Relaxed structures from a DFT study of Sn on Si's site at the C core of the basal 90° Shockley partial in SiC (P63mc)

They can include metastable forms and reference structures, such as a clean host or a free molecule. Learned potentials proposed many of the starting structures, and made any amorphous part.

The defect in the dipole's cell (C448Si447Sn, charge +2), relaxed in r2SCAN:
896
Lattice="19.5527 -20.1928 -1.5565 17.7566 20.1928 1.5522 0 0 12.3107" pbc="T T T"
C 8.893 -5.506 -0.068
C 17.571 -17.964 -0.009
Si 19.368 -17.338 -0.004
C 19.45 -15.448 -0.007
Si 15.94 -14.791 -0.009
Si 21.242 -14.821 -0.007
C 15.969 -12.905 -0.01
C 21.281 -12.919 -0.01
Si 14.207 -12.272 -0.011
Si 19.512 -12.286 -0.01
Si 24.849 -12.304 -0.017
C 14.205 -10.403 -0.013
C 19.521 -10.395 -0.011
C 24.863 -10.393 -0.013
Si 12.43 -9.79 -0.015
Si 17.743 -9.765 -0.011
Si 23.082 -9.755 -0.011
Si 28.432 -9.761 -0.015
C 12.414 -7.919 -0.021
C 17.723 -7.874 -0.011
C 23.076 -7.843 -0.009
C 28.441 -7.83 -0.009
Si 8.884 -7.354 -0.037
Si 14.176 -7.288 -0.015
Si 19.491 -7.242 -0.01
Si 24.857 -7.202 -0.008
Si 30.234 -7.211 -0.016
C 14.14 -5.416 -0.014
C 19.441 -5.351 -0.009
C 24.831 -5.286 -0.004
C 30.259 -5.289 -0.02
Si 10.654 -4.897 -0.025
Si 5.407 -4.815 -0.022
Si 15.883 -4.754 -0.01
Si 21.204 -4.71 -0.009
Si 32.08 -4.696 -0.01
Si 26.619 -4.63 0.027
C 10.679 -3.069 -0.022
C 5.485 -2.929 -0.019
C 15.793 -2.863 -0.004
C 21.096 -2.812 -0.012
C 32.158 -2.786 -0.014
Si 14.009 -2.267 -0.004
Si 3.787 -2.238 0.013
Si 19.273 -2.201 -0.007
Si 24.656 -2.131 0.011
Si 30.374 -2.122 -0.027
C 13.83 -0.377 0.009
C 19.071 -0.314 -0.004
C 35.994 -0.304 0
Si 12.044 0.207 0.049
C 26.57 -2.687 0.082
C 4.05 -0.343 0.077
Si 5.929 0.248 0.13
Si 27.195 0.551 0.337
Sn 9.356 0.231 1.123
C 8.08 -3.012 1.341
Si 8.033 -4.869 1.449
Si 25.061 0.54 1.43
C 8.917 2.3 1.442
C 20.223 -17.979 1.538
Si 22.035 -17.359 1.543
C 22.114 -15.463 1.534
C 16.802 -15.432 1.53
Si 18.584 -14.805 1.53
Si 23.916 -14.845 1.527
C 13.325 -12.883 1.528
C 18.622 -12.912 1.529
C 23.951 -12.934 1.525
Si 16.857 -12.279 1.528
Si 22.177 -12.293 1.528
C 11.549 -10.411 1.525
C 16.86 -10.399 1.527
C 22.19 -10.392 1.528
C 27.538 -10.403 1.524
Si 9.773 -9.805 1.522
Si 15.086 -9.777 1.526
Si 20.408 -9.762 1.529
Si 25.759 -9.754 1.526
C 9.766 -7.944 1.51
C 15.066 -7.897 1.525
C 20.393 -7.861 1.529
C 25.762 -7.83 1.53
Si 11.532 -7.327 1.524
Si 16.827 -7.259 1.528
Si 22.167 -7.227 1.53
Si 27.548 -7.194 1.534
C 6.259 -5.452 1.515
C 11.515 -5.469 1.527
C 16.779 -5.374 1.53
C 22.122 -5.33 1.531
C 27.556 -5.269 1.544
Si 13.255 -4.802 1.526
Si 18.532 -4.729 1.531
Si 23.893 -4.682 1.533
Si 29.382 -4.666 1.533
C 2.884 -2.869 1.545
C 13.197 -2.922 1.537
C 18.425 -2.834 1.533
C 23.785 -2.782 1.533
C 29.45 -2.761 1.533
Si 6.365 -2.366 1.527
Si 11.432 -2.345 1.522
Si 16.621 -2.221 1.539
Si 21.945 -2.18 1.531
Si 33.111 -2.181 1.531
C 21.71 -0.294 1.528
C 33.34 -0.283 1.512
Si 19.9 0.33 1.537
Si 35.157 0.341 1.533
Si 29.93 0.408 1.514
C 14.384 2.173 1.547
C 19.731 2.22 1.54
Si 10.75 2.805 1.523
Si 16.155 2.82 1.544
Si 21.468 2.871 1.54
Si 31.861 2.903 1.544
C 5.243 4.705 1.54
C 10.695 4.694 1.532
C 16.069 4.711 1.542
C 21.398 4.751 1.544
C 31.919 4.781 1.544
Si 7.048 5.328 1.513
Si 12.475 5.329 1.54
Si 17.837 5.356 1.542
Si 23.145 5.409 1.549
Si 28.427 5.465 1.547
C 7.073 7.244 1.529
C 12.447 7.236 1.541
C 17.798 7.25 1.543
C 23.119 7.283 1.546
C 28.426 7.322 1.542
Si 10.655 7.859 1.539
Si 16.012 7.87 1.543
Si 21.34 7.89 1.544
Si 26.651 7.92 1.546
C 10.658 9.777 1.542
C 16.006 9.765 1.544
C 21.328 9.765 1.543
C 26.644 9.776 1.537
Si 14.229 10.402 1.544
Si 19.557 10.397 1.544
Si 24.867 10.385 1.539
C 14.25 12.31 1.547
C 19.57 12.287 1.545
C 24.866 12.25 1.534
Si 16.04 12.928 1.548
Si 21.346 12.899 1.543
C 21.386 14.78 1.544
Si 27.656 -2.112 1.594
C 11.314 -0.488 1.577
C 1.334 -0.316 1.555
C 16.412 -0.334 1.556
Si 3.145 0.305 1.575
Si 14.588 0.279 1.578
C 3.344 2.197 1.557
C 30.083 2.29 1.555
C 24.92 2.381 1.551
Si 5.173 2.804 1.552
Si 26.665 3.003 1.594
C 26.666 4.847 1.569
C 16.092 14.825 1.551
Si 17.89 15.449 1.552
C 17.997 17.347 1.559
Si 16.25 17.992 1.556
C 28.153 -0.244 1.699
C 6.694 -0.536 1.794
C 8.175 -0.583 2.602
Si 8.792 -2.373 2.918
Si 8.882 -7.338 3.043
C 8.877 -5.478 3.016
Si 10.618 -4.835 3.046
C 10.573 -2.941 3.049
Si 24.686 -2.131 3.044
C 30.78 -0.252 3.021
C 24.416 -0.243 3.004
Si 7.913 2.771 3.002
C 7.939 4.679 3.043
C 17.567 -17.964 3.069
Si 19.364 -17.338 3.074
C 19.448 -15.447 3.071
Si 15.95 -14.779 3.069
Si 21.239 -14.82 3.07
C 15.975 -12.898 3.068
C 21.28 -12.919 3.067
Si 14.209 -12.274 3.068
Si 19.51 -12.286 3.068
Si 24.851 -12.306 3.062
C 14.207 -10.406 3.066
C 19.52 -10.395 3.068
C 24.864 -10.394 3.065
Si 12.433 -9.794 3.063
Si 17.742 -9.767 3.067
Si 23.083 -9.756 3.067
Si 28.433 -9.761 3.066
C 12.421 -7.929 3.058
C 17.722 -7.875 3.067
C 23.077 -7.844 3.068
C 28.442 -7.83 3.074
Si 14.177 -7.288 3.063
Si 19.491 -7.243 3.068
Si 24.858 -7.204 3.069
Si 30.234 -7.211 3.076
C 14.141 -5.414 3.065
C 19.44 -5.352 3.07
C 24.833 -5.289 3.069
C 30.26 -5.29 3.084
Si 5.409 -4.819 3.068
Si 15.88 -4.75 3.069
Si 21.203 -4.711 3.07
Si 32.085 -4.702 3.075
Si 26.621 -4.631 3.073
C 5.493 -2.943 3.078
C 15.784 -2.857 3.077
C 21.092 -2.815 3.071
C 32.173 -2.799 3.081
C 26.575 -2.691 3.071
Si 13.993 -2.254 3.082
Si 3.78 -2.248 3.086
Si 19.272 -2.202 3.073
Si 30.401 -2.129 3.072
C 13.733 -0.37 3.143
C 3.947 -0.347 3.125
C 19.066 -0.316 3.073
C 35.99 -0.303 3.079
Si 0.498 0.323 3.099
Si 17.258 0.311 3.085
Si 22.55 0.365 3.05
Si 32.556 0.373 3.061
C 6.052 2.14 3.08
C 11.655 2.116 3.08
C 17.076 2.203 3.08
C 22.359 2.248 3.079
C 32.702 2.258 3.08
C 27.527 2.374 3.141
Si 13.452 2.78 3.086
Si 18.827 2.845 3.077
Si 24.069 2.938 3.101
Si 34.485 2.876 3.08
Si 29.28 3.004 3.088
C 13.377 4.681 3.08
C 18.743 4.73 3.08
C 24.033 4.802 3.097
C 29.298 4.849 3.082
Si 9.754 5.294 3.07
Si 15.156 5.335 3.082
Si 20.499 5.377 3.082
Si 31.071 5.441 3.082
Si 25.781 5.452 3.103
C 9.756 7.219 3.077
C 15.122 7.239 3.082
C 20.464 7.263 3.082
C 25.77 7.312 3.088
Si 7.975 7.87 3.073
Si 13.334 7.863 3.083
Si 18.682 7.879 3.081
Si 23.993 7.908 3.084
Si 29.311 7.923 3.081
C 13.332 9.77 3.084
C 18.672 9.765 3.082
C 23.983 9.77 3.079
Si 11.553 10.418 3.082
Si 16.898 10.399 3.083
Si 22.211 10.393 3.081
C 11.568 12.344 3.086
C 16.917 12.298 3.085
C 22.217 12.272 3.08
Si 13.366 12.948 3.085
Si 18.699 12.918 3.085
Si 23.992 12.871 3.073
C 18.751 14.809 3.089
C 13.408 14.852 3.087
Si 20.538 15.427 3.087
Si 15.22 15.464 3.089
C 15.32 17.367 3.092
Si 18.907 17.979 3.098
Si 5.735 0.246 3.174
Si 11.854 0.21 3.175
Si 27.853 0.574 3.414
Si 8.298 0.218 4.334
C 8.05 -3.022 4.505
Si 29.991 0.544 4.502
C 8.777 2.089 4.51
C 20.22 -17.978 4.614
Si 22.03 -17.355 4.619
C 22.112 -15.461 4.609
C 16.801 -15.434 4.608
Si 18.583 -14.806 4.61
Si 23.914 -14.844 4.603
C 13.322 -12.889 4.607
C 18.621 -12.913 4.608
C 23.949 -12.934 4.601
Si 16.857 -12.279 4.608
Si 22.176 -12.293 4.605
C 11.55 -10.411 4.602
C 16.86 -10.398 4.607
C 22.19 -10.392 4.606
C 27.539 -10.405 4.602
Si 9.773 -9.806 4.596
Si 15.086 -9.775 4.605
Si 20.409 -9.761 4.606
Si 25.76 -9.754 4.604
C 9.766 -7.945 4.581
C 15.066 -7.894 4.604
C 20.395 -7.86 4.607
C 25.761 -7.829 4.608
Si 11.53 -7.323 4.587
Si 16.827 -7.258 4.606
Si 22.17 -7.225 4.607
Si 27.544 -7.185 4.612
C 6.254 -5.467 4.599
C 11.51 -5.461 4.579
C 16.778 -5.373 4.608
C 22.13 -5.325 4.608
C 27.534 -5.246 4.623
Si 8.018 -4.875 4.56
Si 13.251 -4.801 4.6
Si 18.53 -4.728 4.609
Si 23.905 -4.675 4.607
Si 29.338 -4.617 4.61
C 2.883 -2.865 4.625
C 13.186 -2.92 4.607
C 18.422 -2.835 4.612
C 23.819 -2.766 4.6
C 29.334 -2.635 4.606
Si 11.415 -2.367 4.618
Si 6.37 -2.301 4.618
Si 16.62 -2.219 4.615
Si 21.958 -2.179 4.604
Si 33.123 -2.18 4.611
C 1.34 -0.317 4.649
C 16.425 -0.332 4.624
C 21.717 -0.294 4.586
C 33.346 -0.284 4.608
Si 14.613 0.285 4.64
Si 19.901 0.331 4.605
Si 35.156 0.341 4.62
Si 25.117 0.399 4.589
C 3.355 2.192 4.644
C 14.401 2.179 4.62
C 19.727 2.22 4.616
C 24.961 2.287 4.628
C 30.133 2.385 4.622
Si 10.676 2.681 4.598
Si 5.19 2.79 4.64
Si 16.163 2.825 4.619
Si 21.463 2.871 4.616
Si 31.893 2.943 4.621
C 10.651 4.62 4.61
C 5.248 4.696 4.623
C 16.074 4.714 4.619
C 21.396 4.752 4.62
C 26.664 4.835 4.644
C 31.936 4.807 4.62
Si 7.054 5.314 4.6
Si 12.45 5.295 4.616
Si 17.84 5.358 4.619
Si 23.139 5.42 4.625
Si 28.426 5.454 4.63
C 7.075 7.236 4.611
C 12.435 7.217 4.618
C 17.8 7.252 4.62
C 23.116 7.29 4.623
C 28.426 7.316 4.622
Si 10.652 7.857 4.617
Si 16.013 7.87 4.62
Si 21.338 7.893 4.621
Si 26.651 7.919 4.624
C 10.657 9.776 4.62
C 16.007 9.766 4.621
C 21.327 9.767 4.619
C 26.643 9.775 4.614
Si 14.23 10.404 4.622
Si 19.556 10.397 4.621
Si 24.868 10.387 4.616
C 14.25 12.313 4.624
C 19.57 12.287 4.623
C 24.867 12.255 4.611
Si 16.04 12.929 4.624
Si 21.346 12.898 4.621
C 16.092 14.826 4.627
C 21.386 14.779 4.623
Si 17.89 15.45 4.628
C 17.996 17.35 4.635
Si 16.248 17.992 4.633
Si 27.391 -2.083 4.662
C 6.554 -0.401 4.722
Si 3.161 0.301 4.68
Si 26.666 2.984 4.667
C 11.027 -0.536 4.822
C 26.899 -0.237 4.764
C 9.479 -0.554 5.512
Si 8.973 -2.39 5.969
C 17.57 -17.964 6.146
C 19.449 -15.448 6.149
Si 15.94 -14.791 6.146
Si 21.24 -14.82 6.149
C 15.969 -12.905 6.145
C 21.28 -12.919 6.145
Si 14.206 -12.272 6.144
Si 19.511 -12.286 6.146
Si 24.85 -12.307 6.138
C 14.205 -10.403 6.142
C 19.52 -10.395 6.145
C 24.864 -10.395 6.143
Si 12.43 -9.789 6.14
Si 17.743 -9.765 6.144
Si 23.083 -9.756 6.144
Si 28.433 -9.761 6.14
C 12.414 -7.918 6.134
C 17.724 -7.874 6.144
C 23.077 -7.844 6.146
C 28.442 -7.83 6.146
Si 8.884 -7.355 6.12
Si 14.174 -7.283 6.141
Si 19.492 -7.242 6.145
Si 24.858 -7.203 6.147
Si 30.234 -7.211 6.139
C 8.891 -5.509 6.092
C 14.134 -5.408 6.143
C 19.442 -5.351 6.146
C 30.259 -5.289 6.135
Si 10.646 -4.889 6.133
Si 5.405 -4.815 6.136
Si 15.878 -4.75 6.146
Si 21.204 -4.71 6.146
Si 32.08 -4.696 6.145
C 10.654 -3.058 6.141
C 5.479 -2.93 6.14
C 21.096 -2.812 6.143
C 32.158 -2.785 6.141
Si 19.274 -2.2 6.148
Si 30.374 -2.122 6.129
C 24.275 -0.26 6.107
C 30.64 -0.224 6.085
Si 22.501 0.361 6.135
Si 32.505 0.376 6.13
C 11.688 2.12 6.139
Si 7.944 2.73 6.1
Si 24.067 2.941 6.15
C 7.951 4.653 6.131
Si 9.756 5.284 6.147
Si 19.367 -17.338 6.152
C 24.832 -5.287 6.151
Si 26.619 -4.63 6.183
C 15.781 -2.858 6.152
C 26.57 -2.687 6.237
Si 13.993 -2.257 6.153
Si 3.781 -2.239 6.171
Si 24.657 -2.131 6.166
C 13.793 -0.368 6.177
C 4.029 -0.344 6.239
C 19.072 -0.313 6.152
C 35.992 -0.304 6.157
Si 11.992 0.225 6.215
Si 0.489 0.325 6.176
Si 17.254 0.312 6.163
C 6.086 2.146 6.194
C 17.074 2.204 6.16
C 22.353 2.248 6.153
C 32.693 2.257 6.157
C 27.516 2.357 6.217
Si 13.465 2.793 6.15
Si 18.827 2.844 6.158
Si 34.482 2.873 6.161
Si 29.271 2.961 6.176
C 13.382 4.687 6.155
C 18.743 4.729 6.159
C 24.031 4.802 6.158
C 29.293 4.822 6.167
Si 15.159 5.338 6.156
Si 20.499 5.376 6.16
Si 25.782 5.45 6.176
Si 31.065 5.432 6.161
C 9.757 7.213 6.153
C 15.124 7.24 6.158
C 20.464 7.263 6.16
C 25.77 7.31 6.165
Si 7.976 7.868 6.15
Si 13.333 7.858 6.156
Si 18.682 7.879 6.16
Si 23.993 7.907 6.161
Si 29.311 7.924 6.159
C 13.333 9.766 6.159
C 18.672 9.765 6.16
C 23.983 9.77 6.156
Si 11.555 10.413 6.16
Si 16.897 10.399 6.161
Si 22.21 10.391 6.158
C 11.574 12.333 6.164
C 16.917 12.298 6.163
C 22.215 12.269 6.158
Si 13.369 12.945 6.165
Si 18.699 12.918 6.163
Si 23.99 12.864 6.153
C 13.414 14.849 6.168
C 18.75 14.81 6.166
Si 20.537 15.43 6.165
Si 15.223 15.463 6.168
C 15.327 17.365 6.172
Si 18.906 17.979 6.179
Si 5.901 0.247 6.299
Si 27.196 0.551 6.492
Si 9.408 0.205 7.345
C 8.068 -3.028 7.515
Si 8.029 -4.878 7.61
Si 25.061 0.54 7.585
C 8.967 2.1 7.572
C 20.222 -17.979 7.694
Si 22.034 -17.358 7.698
C 22.113 -15.463 7.689
C 16.802 -15.432 7.685
Si 18.583 -14.805 7.686
Si 23.914 -14.846 7.681
C 13.325 -12.884 7.683
C 18.621 -12.911 7.684
C 23.949 -12.934 7.679
Si 16.857 -12.279 7.683
Si 22.176 -12.293 7.683
C 11.55 -10.412 7.68
C 16.86 -10.399 7.682
C 22.19 -10.392 7.683
C 27.54 -10.403 7.678
Si 9.774 -9.807 7.677
Si 15.086 -9.776 7.681
Si 20.408 -9.762 7.684
Si 25.759 -9.755 7.681
C 9.767 -7.947 7.664
C 15.066 -7.896 7.678
C 20.393 -7.862 7.684
C 25.762 -7.83 7.685
Si 11.532 -7.326 7.678
Si 16.827 -7.258 7.682
Si 22.168 -7.228 7.685
Si 27.548 -7.194 7.689
C 6.255 -5.457 7.671
C 11.512 -5.466 7.68
C 16.779 -5.373 7.683
C 22.123 -5.33 7.686
C 27.556 -5.269 7.7
Si 13.245 -4.79 7.681
Si 18.531 -4.728 7.685
Si 23.894 -4.682 7.688
Si 29.382 -4.666 7.688
C 2.88 -2.871 7.702
C 13.173 -2.899 7.692
C 18.424 -2.834 7.687
C 23.786 -2.782 7.688
C 29.45 -2.761 7.688
Si 6.365 -2.361 7.68
Si 11.399 -2.315 7.675
Si 16.62 -2.219 7.691
Si 21.946 -2.18 7.686
Si 33.11 -2.181 7.686
Si 27.656 -2.112 7.75
C 11.16 -0.424 7.739
C 1.33 -0.317 7.715
C 16.41 -0.332 7.708
C 21.712 -0.294 7.683
C 33.339 -0.283 7.668
Si 3.14 0.305 7.735
Si 14.584 0.283 7.729
Si 19.903 0.331 7.692
Si 35.156 0.341 7.69
Si 29.93 0.408 7.669
C 3.343 2.196 7.715
C 14.387 2.177 7.702
C 19.731 2.221 7.695
C 30.083 2.29 7.71
C 24.92 2.381 7.706
Si 5.175 2.801 7.709
Si 10.753 2.757 7.67
Si 16.156 2.822 7.699
Si 21.468 2.872 7.695
Si 31.861 2.902 7.699
Si 26.665 3.003 7.749
C 5.242 4.702 7.697
C 10.687 4.661 7.687
C 16.069 4.712 7.697
C 21.398 4.751 7.699
C 26.666 4.847 7.725
C 31.919 4.781 7.699
Si 7.052 5.313 7.668
Si 12.468 5.315 7.694
Si 17.837 5.357 7.697
Si 23.145 5.409 7.704
Si 28.427 5.465 7.702
C 7.074 7.235 7.684
C 12.443 7.227 7.696
C 17.799 7.251 7.698
C 23.119 7.283 7.701
C 28.426 7.322 7.697
Si 10.654 7.854 7.694
Si 16.012 7.87 7.698
Si 21.34 7.89 7.699
Si 26.651 7.92 7.701
C 10.658 9.774 7.698
C 16.006 9.765 7.699
C 21.328 9.765 7.698
C 26.644 9.776 7.692
Si 14.229 10.401 7.7
Si 19.557 10.397 7.699
Si 24.867 10.385 7.695
C 24.866 12.249 7.69
C 14.25 12.31 7.703
C 19.57 12.287 7.701
Si 16.039 12.928 7.703
Si 21.346 12.898 7.698
C 16.092 14.825 7.706
C 21.385 14.779 7.7
Si 17.889 15.448 7.707
C 17.996 17.347 7.715
Si 16.249 17.992 7.711
C 6.722 -0.523 7.909
C 28.153 -0.244 7.854
C 8.246 -0.52 8.589
Si 8.805 -2.355 9.058
Si 7.938 2.726 9.133
C 17.567 -17.964 9.225
Si 19.364 -17.337 9.229
C 19.447 -15.447 9.226
Si 15.95 -14.778 9.225
Si 21.239 -14.819 9.225
C 15.975 -12.898 9.223
C 21.279 -12.918 9.223
Si 14.209 -12.274 9.223
Si 19.51 -12.286 9.224
Si 24.85 -12.305 9.214
C 14.207 -10.406 9.22
C 19.52 -10.395 9.223
C 24.864 -10.394 9.22
Si 12.433 -9.795 9.218
Si 17.742 -9.767 9.222
Si 23.083 -9.755 9.222
Si 28.433 -9.761 9.22
C 12.421 -7.93 9.211
C 17.723 -7.875 9.221
C 23.077 -7.843 9.223
C 28.442 -7.83 9.229
Si 8.884 -7.345 9.197
Si 14.177 -7.287 9.215
Si 19.491 -7.243 9.223
Si 24.858 -7.204 9.224
Si 30.234 -7.211 9.231
C 8.88 -5.489 9.169
C 14.141 -5.413 9.213
C 19.44 -5.352 9.224
C 24.833 -5.289 9.224
C 30.26 -5.29 9.239
Si 5.407 -4.82 9.22
Si 10.619 -4.835 9.2
Si 15.881 -4.75 9.222
Si 21.203 -4.711 9.224
Si 32.085 -4.702 9.231
Si 26.621 -4.632 9.228
C 5.489 -2.941 9.229
C 10.576 -2.941 9.205
C 15.785 -2.857 9.227
C 21.092 -2.815 9.225
C 32.173 -2.799 9.236
C 26.575 -2.691 9.227
Si 13.995 -2.253 9.231
Si 3.78 -2.249 9.24
Si 19.272 -2.202 9.227
Si 24.686 -2.131 9.199
Si 30.401 -2.129 9.227
C 19.068 -0.316 9.226
C 30.779 -0.252 9.176
C 35.989 -0.303 9.237
C 24.416 -0.243 9.159
Si 17.261 0.312 9.235
Si 22.55 0.365 9.206
Si 32.555 0.373 9.217
C 6.062 2.131 9.231
C 11.666 2.115 9.24
C 17.076 2.204 9.235
C 22.359 2.248 9.235
C 32.702 2.258 9.235
Si 13.455 2.781 9.242
Si 18.827 2.846 9.233
Si 34.485 2.877 9.236
Si 29.28 3.004 9.243
C 7.949 4.649 9.184
C 13.377 4.681 9.236
C 18.743 4.73 9.235
C 29.298 4.848 9.237
Si 9.757 5.281 9.221
Si 15.156 5.335 9.237
Si 20.499 5.377 9.237
Si 31.071 5.44 9.237
C 9.756 7.211 9.232
C 15.122 7.239 9.237
C 20.464 7.263 9.237
C 25.77 7.312 9.243
Si 7.976 7.869 9.224
Si 13.332 7.86 9.237
Si 18.682 7.879 9.237
Si 23.993 7.907 9.239
Si 29.311 7.923 9.236
C 13.332 9.768 9.239
C 18.672 9.765 9.237
C 23.983 9.769 9.234
Si 11.553 10.417 9.237
Si 16.898 10.399 9.238
Si 22.21 10.392 9.236
C 11.568 12.344 9.241
C 16.917 12.298 9.241
C 22.216 12.27 9.236
Si 13.366 12.948 9.24
Si 18.698 12.917 9.24
Si 23.99 12.868 9.229
C 18.749 14.808 9.244
C 13.408 14.852 9.242
Si 20.536 15.427 9.242
Si 15.22 15.464 9.245
C 15.319 17.367 9.248
C 13.726 -0.369 9.281
C 3.964 -0.35 9.276
Si 5.761 0.237 9.311
Si 11.853 0.211 9.322
Si 0.497 0.324 9.256
C 27.527 2.374 9.296
Si 24.069 2.938 9.256
C 24.033 4.802 9.253
Si 25.781 5.452 9.259
Si 18.904 17.978 9.255
Si 27.852 0.574 9.569
Si 8.34 0.213 10.386
C 8.043 -3.038 10.63
C 9.767 -7.947 10.737
Si 11.532 -7.326 10.741
C 11.515 -5.464 10.73
Si 8.015 -4.886 10.702
C 21.716 -0.294 10.741
Si 25.117 0.399 10.745
Si 29.991 0.544 10.658
C 8.788 2.088 10.67
Si 7.054 5.317 10.738
C 20.222 -17.977 10.767
Si 22.032 -17.355 10.771
C 22.114 -15.461 10.763
C 16.801 -15.434 10.764
Si 18.583 -14.806 10.765
Si 23.915 -14.844 10.755
C 13.322 -12.889 10.762
C 18.621 -12.912 10.763
C 23.951 -12.933 10.754
Si 16.857 -12.279 10.763
Si 22.176 -12.293 10.76
C 11.55 -10.411 10.757
C 16.86 -10.399 10.762
C 22.19 -10.392 10.761
C 27.538 -10.404 10.755
Si 9.774 -9.807 10.752
Si 15.086 -9.775 10.759
Si 20.409 -9.761 10.761
Si 25.759 -9.753 10.759
C 15.066 -7.895 10.756
C 20.394 -7.859 10.762
C 25.76 -7.828 10.763
Si 16.827 -7.258 10.76
Si 22.17 -7.225 10.762
Si 27.543 -7.185 10.768
C 6.251 -5.471 10.752
C 16.779 -5.374 10.761
C 22.129 -5.325 10.763
C 27.534 -5.246 10.778
Si 13.26 -4.809 10.753
Si 18.531 -4.729 10.763
Si 23.905 -4.675 10.762
Si 29.338 -4.617 10.765
C 2.884 -2.865 10.78
C 13.209 -2.934 10.759
C 18.424 -2.835 10.765
C 23.819 -2.766 10.755
C 29.334 -2.635 10.762
Si 11.449 -2.384 10.764
Si 6.377 -2.308 10.765
Si 16.624 -2.221 10.767
Si 21.957 -2.179 10.759
Si 33.122 -2.18 10.767
Si 27.391 -2.083 10.818
C 1.348 -0.316 10.803
C 16.43 -0.334 10.771
C 33.345 -0.284 10.764
Si 3.173 0.301 10.83
Si 14.62 0.283 10.781
Si 19.9 0.331 10.76
Si 35.155 0.341 10.775
C 3.358 2.191 10.796
C 14.401 2.177 10.776
C 19.727 2.22 10.771
C 24.961 2.287 10.783
C 30.132 2.385 10.777
Si 10.683 2.683 10.754
Si 5.194 2.788 10.787
Si 16.163 2.825 10.775
Si 21.463 2.871 10.772
Si 31.893 2.943 10.776
Si 26.665 2.984 10.823
C 10.653 4.621 10.768
C 5.249 4.694 10.773
C 16.074 4.713 10.774
C 21.396 4.751 10.776
C 26.664 4.835 10.8
C 31.936 4.807 10.776
Si 12.451 5.296 10.772
Si 17.84 5.358 10.775
Si 23.139 5.42 10.781
Si 28.426 5.454 10.785
C 7.074 7.238 10.756
C 12.435 7.217 10.774
C 17.8 7.251 10.776
C 23.116 7.29 10.778
C 28.426 7.316 10.777
Si 10.652 7.858 10.769
Si 16.013 7.87 10.775
Si 21.338 7.892 10.776
Si 26.651 7.918 10.779
C 10.658 9.776 10.774
C 16.007 9.766 10.777
C 21.327 9.766 10.775
C 26.644 9.774 10.77
Si 14.23 10.404 10.776
Si 19.556 10.397 10.777
Si 24.868 10.385 10.771
C 14.25 12.313 10.779
C 19.569 12.286 10.778
C 24.867 12.252 10.766
Si 16.04 12.929 10.78
Si 21.345 12.897 10.776
C 16.092 14.826 10.782
C 21.385 14.778 10.778
Si 17.889 15.45 10.784
C 17.995 17.35 10.792
Si 16.247 17.992 10.789
C 11.088 -0.555 10.941
C 6.61 -0.409 10.854
C 26.899 -0.237 10.92
C 9.555 -0.657 11.425
Si 9 -2.422 12.066
C 30.64 -0.224 12.24
Si 7.925 2.785 12.24
C 24.274 -0.26 12.263
Si 0.492 0.325 12.329
Si 17.252 0.31 12.318
Si 22.5 0.361 12.29
Si 32.504 0.376 12.286
C 11.677 2.111 12.304
C 6.089 2.151 12.344
C 17.073 2.202 12.316
C 22.353 2.248 12.308
C 32.693 2.257 12.313
Si 13.462 2.791 12.308
Si 18.826 2.843 12.313
Si 24.067 2.94 12.305
Si 34.482 2.873 12.317
Si 29.271 2.961 12.332
C 7.942 4.689 12.271
C 13.381 4.687 12.311
C 18.743 4.729 12.314
C 24.031 4.802 12.314
C 29.293 4.822 12.323
Si 9.756 5.298 12.298
Si 15.159 5.337 12.311
Si 20.499 5.376 12.315
Si 25.782 5.45 12.332
Si 31.065 5.432 12.316
C 9.757 7.222 12.307
C 15.124 7.24 12.313
C 20.464 7.262 12.315
C 25.77 7.31 12.32
Si 7.975 7.87 12.302
Si 13.335 7.862 12.31
Si 18.682 7.879 12.315
Si 23.993 7.907 12.317
Si 29.311 7.924 12.314
C 13.334 9.768 12.313
C 18.671 9.765 12.316
C 23.983 9.77 12.312
Si 11.555 10.414 12.314
Si 16.897 10.399 12.316
Si 22.209 10.39 12.314
C 11.573 12.333 12.318
C 16.917 12.298 12.318
C 22.214 12.267 12.313
Si 13.369 12.945 12.32
Si 18.699 12.918 12.318
Si 23.988 12.861 12.307
C 13.414 14.849 12.323
C 18.75 14.81 12.321
Si 20.537 15.43 12.32
Si 15.223 15.463 12.323
C 15.326 17.365 12.328
Si 18.907 17.979 12.334
C 27.516 2.357 12.373
